Relaxed structures: R32 Ni3Se2(01-12) on R-3c Ba3W2O9(01-12)

3 cells of Ni3Se2(01-12) on 1 of Ba3W2O9(01-12), with [2-201] along [01-1-1]; the film is strained by +2.1% and −1.8% in the plane and +0.0% along its normal. The learned potential PET-MAD placed the film on the substrate, for up to three pairs of terminations. DFT then relaxed up to 6 Å on each side of the interface, with the rest of the substrate held and the rest of the film rigid, and the same atoms of each slab alone.

The interface (24 Ba, 36 Ni, 72 O, 24 Se and 16 W atoms), relaxed in r2SCAN+rVV10:
172
Lattice="7.4355 0 0 0 10.1004 0 0 0 48" pbc="T T F"
O 0.381 1.061 6.634
O 4.097 3.995 6.632
O 5.286 6.638 7.439
O 1.572 8.513 7.438
Ba 5.264 1.65 7.63
Ba 1.543 3.405 7.629
W 0.996 0.012 7.963
W 4.714 5.038 7.964
O 2.638 0.845 8.225
O 6.358 4.207 8.225
O 2.86 5.703 8.42
O 6.577 9.451 8.418
Ba 0.081 6.855 9.194
Ba 3.799 8.298 9.193
O 0.157 1.526 9.288
O 3.875 3.525 9.285
O 4.876 5.76 9.964
O 1.159 9.39 9.964
O 5.101 0.82 10.139
O 1.382 4.233 10.137
W 6.721 0.026 10.393
W 3.002 5.028 10.393
O 2.516 6.691 10.95
O 6.231 8.463 10.946
Ba 2.436 1.629 10.997
Ba 6.155 3.424 10.997
O 7.344 0.786 11.908
O 3.624 4.264 11.907
O 7.287 5.863 12.047
O 3.57 9.287 12.047
O 4.693 1.64 12.935
O 0.975 3.41 12.935
Ba 4.75 6.717 12.895
Ba 1.032 8.433 12.895
W 4.206 0 13.538
W 0.488 5.05 13.538
O 2.079 5.877 13.809
O 5.797 9.274 13.809
O 2.296 0.737 13.895
O 6.014 4.313 13.895
Ba 7.015 1.716 14.687
Ba 3.297 3.334 14.687
O 7.015 6.524 14.687
O 3.297 8.627 14.687
O 4.298 0.737 15.479
O 0.58 4.313 15.479
O 4.515 5.877 15.564
O 0.797 9.274 15.564
W 2.388 0 15.835
W 6.106 5.05 15.835
O 1.901 1.64 16.438
O 5.619 3.41 16.438
Ba 1.844 6.717 16.478
Ba 5.562 8.433 16.478
O 6.742 5.863 17.326
O 3.025 9.287 17.326
O 6.712 0.813 17.474
O 2.994 4.237 17.474
Ba 4.175 1.667 18.322
Ba 0.457 3.383 18.322
O 4.117 6.69 18.362
O 0.4 8.461 18.362
W 7.348 0 18.965
W 3.63 5.05 18.965
O 1.504 0.827 19.236
O 5.222 4.223 19.236
O 1.721 5.787 19.322
O 5.439 9.364 19.322
O 6.439 1.474 20.114
O 2.722 3.576 20.114
Ba 6.439 6.766 20.114
Ba 2.722 8.384 20.114
O 3.723 5.787 20.905
O 0.005 9.364 20.905
O 3.94 0.827 20.991
O 0.222 4.223 20.991
W 5.531 0 21.262
W 1.813 5.05 21.262
Ba 1.269 1.667 21.905
Ba 4.986 3.383 21.905
O 1.326 6.69 21.865
O 5.044 8.461 21.865
O 6.173 0.812 22.75
O 2.453 4.238 22.75
O 2.378 9.323 22.839
O 6.113 5.9 22.992
Ba 7.325 8.429 23.748
O 3.53 1.623 23.824
O 7.222 3.403 23.8
Ba 3.58 6.634 23.813
W 6.73 5.018 24.449
W 3.027 10.058 24.354
O 4.643 9.247 24.585
O 0.931 5.801 24.696
O 1.164 0.722 24.806
O 4.87 4.333 24.835
O 2.165 8.533 25.434
Ba 5.95 1.705 25.531
Ba 2.235 3.242 25.627
O 5.931 6.472 25.748
O 3.168 0.609 26.323
O 6.901 4.239 26.372
O 7.123 9.28 26.456
O 3.52 5.839 26.73
W 1.315 10.091 26.796
W 5.11 4.905 26.949
Ba 0.85 6.725 27.146
Ba 4.447 8.413 27.085
O 4.448 3.283 27.247
O 0.78 1.552 27.436
O 1.918 9.025 28.108
O 5.739 5.512 28.531
Se 3.771 1.312 29.575
Se 1.274 4.551 29.565
Se 6.384 8.198 29.686
Ni 6.814 5.889 30.15
Ni 2 2.547 30.345
Ni 4.583 9.469 30.382
Ni 1.76 6.11 31.137
Ni 4.31 2.827 31.167
Ni 6.843 9.638 31.299
Ni 0.502 4.073 31.724
Ni 5.48 7.514 31.726
Ni 3.077 0.769 31.779
Se 3.682 6.173 32.345
Se 6.171 2.794 32.406
Se 1.302 9.539 32.429
Se 7.304 6.244 32.478
Se 2.386 2.893 32.596
Se 4.886 9.634 32.658
Ni 4.301 4.104 33.24
Ni 1.813 7.415 33.219
Ni 6.787 0.745 33.306
Ni 6.75 4.508 33.944
Ni 1.809 1.127 33.977
Ni 4.263 7.84 33.956
Ni 5.533 2.425 34.692
Ni 3.056 5.775 34.671
Ni 0.59 9.132 34.675
Se 3.695 1.112 35.373
Se 1.216 4.479 35.373
Se 6.173 7.846 35.373
Se 7.391 1.18 35.477
Se 4.912 4.547 35.477
Se 2.434 7.914 35.477
Ni 1.851 2.389 36.189
Ni 6.808 5.756 36.189
Ni 4.329 9.122 36.189
Ni 4.298 2.789 36.912
Ni 1.82 6.155 36.912
Ni 6.777 9.522 36.912
Ni 3.057 0.699 37.639
Ni 0.579 4.066 37.639
Ni 5.536 7.432 37.639
Se 6.206 2.711 38.286
Se 3.728 6.078 38.286
Se 1.249 9.445 38.286
Se 2.434 2.871 38.442
Se 7.391 6.238 38.442
Se 4.912 9.605 38.442
Ni 6.81 0.569 39.137
Ni 4.331 3.936 39.137
Ni 1.853 7.303 39.137
Ni 1.713 1.18 39.687
Ni 6.67 4.547 39.687
Ni 4.191 7.914 39.687
Ni 5.931 2.4 40.536
Ni 3.453 5.766 40.536
Ni 0.974 9.133 40.536
Se 0.125 1.008 41.357
Se 5.082 4.375 41.357
Se 2.604 7.741 41.357

The strained slab of R32 Ni3Se2(01-12) alone (36 Ni and 24 Se atoms), relaxed in r2SCAN+rVV10:
60
Lattice="7.4355 0 0 0 10.1004 0 0 0 25.6" pbc="T T F"
Se 3.676 1.324 6.923
Se 1.197 4.691 6.923
Se 6.154 8.058 6.923
Ni 2.011 2.699 7.726
Ni 6.968 6.066 7.726
Ni 4.49 9.433 7.726
Ni 6.802 9.525 8.55
Ni 4.323 2.792 8.55
Ni 1.845 6.158 8.55
Ni 3.022 0.791 9.131
Ni 0.543 4.158 9.131
Ni 5.5 7.524 9.131
Se 6.207 2.811 9.763
Se 3.729 6.178 9.763
Se 1.25 9.544 9.763
Se 2.387 2.916 9.978
Se 7.344 6.283 9.978
Se 4.865 9.649 9.978
Ni 6.798 0.718 10.616
Ni 4.32 4.085 10.616
Ni 1.842 7.452 10.616
Ni 1.795 1.136 11.337
Ni 6.752 4.503 11.337
Ni 4.274 7.87 11.337
Ni 5.547 2.411 12.048
Ni 3.068 5.778 12.048
Ni 0.59 9.145 12.048
Se 3.698 1.114 12.745
Se 1.22 4.481 12.745
Se 6.176 7.848 12.745
Se 7.394 1.182 12.849
Se 4.916 4.549 12.849
Se 2.437 7.916 12.849
Ni 1.854 2.391 13.561
Ni 6.811 5.758 13.561
Ni 4.333 9.124 13.561
Ni 4.302 2.791 14.284
Ni 1.823 6.158 14.284
Ni 6.78 9.524 14.284
Ni 3.061 0.701 15.01
Ni 0.582 4.068 15.01
Ni 5.539 7.434 15.01
Se 6.21 2.713 15.658
Se 3.731 6.08 15.658
Se 1.253 9.447 15.658
Se 2.437 2.873 15.814
Se 7.394 6.24 15.814
Se 4.916 9.607 15.814
Ni 6.813 0.572 16.509
Ni 4.335 3.938 16.509
Ni 1.856 7.305 16.509
Ni 1.716 1.182 17.059
Ni 6.673 4.549 17.059
Ni 4.195 7.916 17.059
Ni 5.935 2.402 17.908
Ni 3.456 5.768 17.908
Ni 0.978 9.135 17.908
Se 0.129 1.01 18.729
Se 5.086 4.377 18.729
Se 2.607 7.744 18.729
